Relaxed point defects in BiZnAsO6 (P-31c)

Each is one defect in a periodic cell, named by the atoms that it adds and removes. Nearby atoms may have rearranged, and its site needn't be the most stable one. Unless it was free, the lattice is the bulk crystal's, which may come from another functional.

One Zn vacancy (As8Bi8O48Zn7), relaxed in r2SCAN:
71
Lattice="5.0507 -8.748 0 5.0507 8.748 0 5.0507 0 8.9227" pbc="T T T"
Bi 5.035 -0.005 0.024
Bi 2.563 4.325 0.024
Bi 7.422 4.561 0.066
O 4.32 -6.067 0.395
O 9.095 1.544 0.987
O 6.806 -5.953 1.193
O 6.529 -2.935 1.207
O 4.322 -1.719 1.211
O 9.268 -1.571 1.207
O 1.826 0.123 1.2
O 6.808 0.173 1.242
O 4.024 1.486 1.221
O 4.333 4.553 1.22
O 6.449 6.058 1.238
O 6.717 2.732 1.291
Zn 7.598 -1.375 2.209
As 2.456 1.515 2.223
Zn 4.99 2.955 2.24
Zn 2.571 -1.441 2.267
As 5.022 5.905 2.294
As 5.226 -2.828 2.419
As 7.419 1.545 2.378
O 3.557 -3.122 2.968
O 8.39 0.245 3.134
O 6.054 -7.208 3.259
O 8.368 -5.991 3.301
O 5.784 -4.21 3.338
O 8.554 -2.846 3.283
O 10.88 -1.554 3.312
O 5.88 -1.513 3.339
O 3.262 0.124 3.285
O 8.337 2.763 3.293
O 5.776 4.556 3.3
O 5.956 1.498 3.385
Bi 10.169 0.091 4.428
Bi 7.606 4.332 4.442
Bi 7.566 -4.404 4.456
Bi 4.976 0.033 4.545
O 6.837 -2.759 5.593
O 9.164 -1.41 5.586
O 6.873 -0.132 5.595
O 9.372 4.231 5.64
O 9.064 7.174 5.578
O 6.632 -5.856 5.743
O 11.928 -0.162 5.674
O 4.234 1.644 5.695
O 9.362 1.626 5.663
O 6.6 2.876 5.659
O 6.8 5.939 5.657
O 9.315 -4.566 5.78
As 7.661 -1.449 6.605
Zn 10.121 5.809 6.61
As 10.196 -5.871 6.687
Zn 10.12 -2.926 6.678
As 12.625 -1.501 6.711
Zn 7.634 1.44 6.661
Zn 12.608 1.387 6.725
As 10.12 2.92 6.717
O 8.413 -2.679 7.628
O 6.105 -1.552 7.639
O 11.13 -1.509 7.747
O 13.437 -0.189 7.704
O 8.316 -0.111 7.715
O 5.9 1.535 7.67
O 8.599 2.865 7.725
O 10.786 4.273 7.719
O 8.375 5.954 7.738
O 10.827 -4.538 7.784
O 10.905 1.625 7.765
O 8.687 -6.002 7.897
Bi 5.187 -0.149 8.859
